Relaxed structures: Im-3m Mo(110) on P-3m1 Ag2F(01-11)

8 cells of Mo(110) on 3 of Ag2F(01-11), with [1-1-2] along [10-1-1]; the film is strained by +0.0% and −0.5% in the plane and +0.2% along its normal. The learned potential PET-MAD placed the film on the substrate, for up to three pairs of terminations. DFT then relaxed up to 6 Å on each side of the interface, with the rest of the substrate held and the rest of the film rigid, and the same atoms of each slab alone.

The interface (Ag30F15Mo48), relaxed in r2SCAN+rVV10:
93
Lattice="4.4547 6.2661 0 -4.4547 6.2661 0 0 0 38.4" pbc="T T F"
F 0.004 4.149 7.68
F -1.481 10.415 7.68
F 1.489 10.415 7.68
Ag -1.485 6.084 7.828
Ag 1.485 6.084 7.828
Ag 0 12.35 7.828
Ag -1.491 2.232 7.905
Ag 1.479 2.232 7.905
Ag -0.006 8.498 7.905
Ag -2.969 5.103 10.141
Ag 0 5.103 10.141
Ag 2.97 5.103 10.141
F -1.48 3.204 10.229
F 1.49 3.204 10.229
F 0.005 9.47 10.229
Ag -0.006 1.238 10.262
Ag -1.491 7.504 10.262
Ag 1.479 7.504 10.262
Ag -1.485 4.062 12.49
Ag 1.485 4.062 12.49
Ag 0 10.328 12.49
F 0 2.111 12.552
Ag -2.97 6.427 12.614
Ag 0 6.427 12.614
Ag 2.97 6.427 12.614
F -1.485 8.377 12.552
F 1.485 8.377 12.552
Ag 1.489 9.342 14.727
Ag -0.01 3.041 14.812
Ag -1.482 9.367 14.812
Ag -1.495 5.441 14.932
Ag 0.005 11.74 14.902
Ag 1.446 5.384 15.027
F 0.007 7.349 15.042
F 2.928 7.364 15.061
F -2.956 7.396 15.254
Ag -3.013 4.401 17.097
Ag 0.005 8.385 17.124
Ag 1.571 2.377 17.325
Ag -0.278 4.258 17.293
Ag 3.089 4.585 17.258
Ag 2.866 8.134 17.256
F 0.927 6.279 18.044
F -4.018 6.459 18.008
F -1.542 6.519 18.038
Mo -0.472 2.54 19.775
Mo -2.679 4.037 19.843
Mo 1.749 4.143 19.767
Mo 3.967 5.705 19.806
Mo -0.459 5.753 19.768
Mo -2.723 7.187 19.763
Mo 1.774 7.268 19.781
Mo -0.495 8.915 19.806
Mo 1.744 2.564 21.93
Mo -0.467 4.128 21.946
Mo -2.702 5.699 21.936
Mo -0.483 7.257 21.93
Mo -0.479 0.991 21.959
Mo 1.745 5.7 21.965
Mo 1.752 8.84 21.958
Mo -0.49 10.384 21.957
Mo -0.482 2.565 24.175
Mo -2.712 4.13 24.176
Mo 1.747 4.126 24.179
Mo -0.485 5.687 24.167
Mo 3.978 5.693 24.174
Mo -2.706 7.269 24.166
Mo 1.743 7.26 24.175
Mo -0.481 8.825 24.175
Mo -0.482 0.995 26.392
Mo 1.745 2.561 26.392
Mo -0.482 4.128 26.392
Mo -2.709 5.694 26.392
Mo 1.745 5.694 26.392
Mo -0.482 7.261 26.392
Mo 1.745 8.827 26.392
Mo -0.482 10.394 26.392
Mo -0.481 2.558 28.621
Mo -2.709 4.125 28.621
Mo 1.746 4.125 28.621
Mo -0.481 5.691 28.621
Mo 3.973 5.691 28.621
Mo -2.709 7.258 28.621
Mo 1.746 7.258 28.621
Mo -0.481 8.824 28.621
Mo -0.484 0.994 30.749
Mo 1.744 2.56 30.749
Mo -0.484 4.127 30.749
Mo -2.711 5.693 30.749
Mo 1.744 5.693 30.749
Mo -0.484 7.26 30.749
Mo 1.744 8.826 30.749
Mo -0.484 10.393 30.749

The strained slab of Im-3m Mo(110) alone (Mo48), relaxed in r2SCAN+rVV10:
48
Lattice="4.4547 6.2661 0 -4.4547 6.2661 0 0 0 24" pbc="T T F"
Mo -0.489 2.57 6.547
Mo -2.717 4.137 6.547
Mo 1.738 4.137 6.547
Mo -0.489 5.704 6.547
Mo 3.965 5.704 6.547
Mo -2.717 7.27 6.547
Mo 1.738 7.27 6.547
Mo -0.489 8.837 6.547
Mo -0.489 1.004 8.642
Mo 1.738 2.571 8.642
Mo -0.489 4.138 8.642
Mo -2.717 5.704 8.642
Mo 1.738 5.704 8.642
Mo -0.489 7.271 8.642
Mo 1.738 8.837 8.642
Mo -0.489 10.404 8.642
Mo -0.489 2.571 10.879
Mo -2.717 4.138 10.879
Mo 1.738 4.138 10.879
Mo -0.489 5.704 10.879
Mo 3.965 5.704 10.879
Mo -2.717 7.271 10.879
Mo 1.738 7.271 10.879
Mo -0.489 8.837 10.879
Mo -0.489 1.005 13.107
Mo 1.738 2.571 13.107
Mo -0.489 4.138 13.107
Mo -2.716 5.704 13.107
Mo 1.738 5.704 13.107
Mo -0.489 7.271 13.107
Mo 1.738 8.837 13.107
Mo -0.489 10.404 13.107
Mo -0.488 2.568 15.336
Mo -2.716 4.135 15.336
Mo 1.739 4.135 15.336
Mo -0.488 5.701 15.336
Mo 3.966 5.701 15.336
Mo -2.716 7.268 15.336
Mo 1.739 7.268 15.336
Mo -0.488 8.834 15.336
Mo -0.491 1.004 17.465
Mo 1.736 2.57 17.465
Mo -0.491 4.137 17.465
Mo -2.718 5.703 17.465
Mo 1.736 5.703 17.465
Mo -0.491 7.27 17.465
Mo 1.736 8.836 17.465
Mo -0.491 10.403 17.465
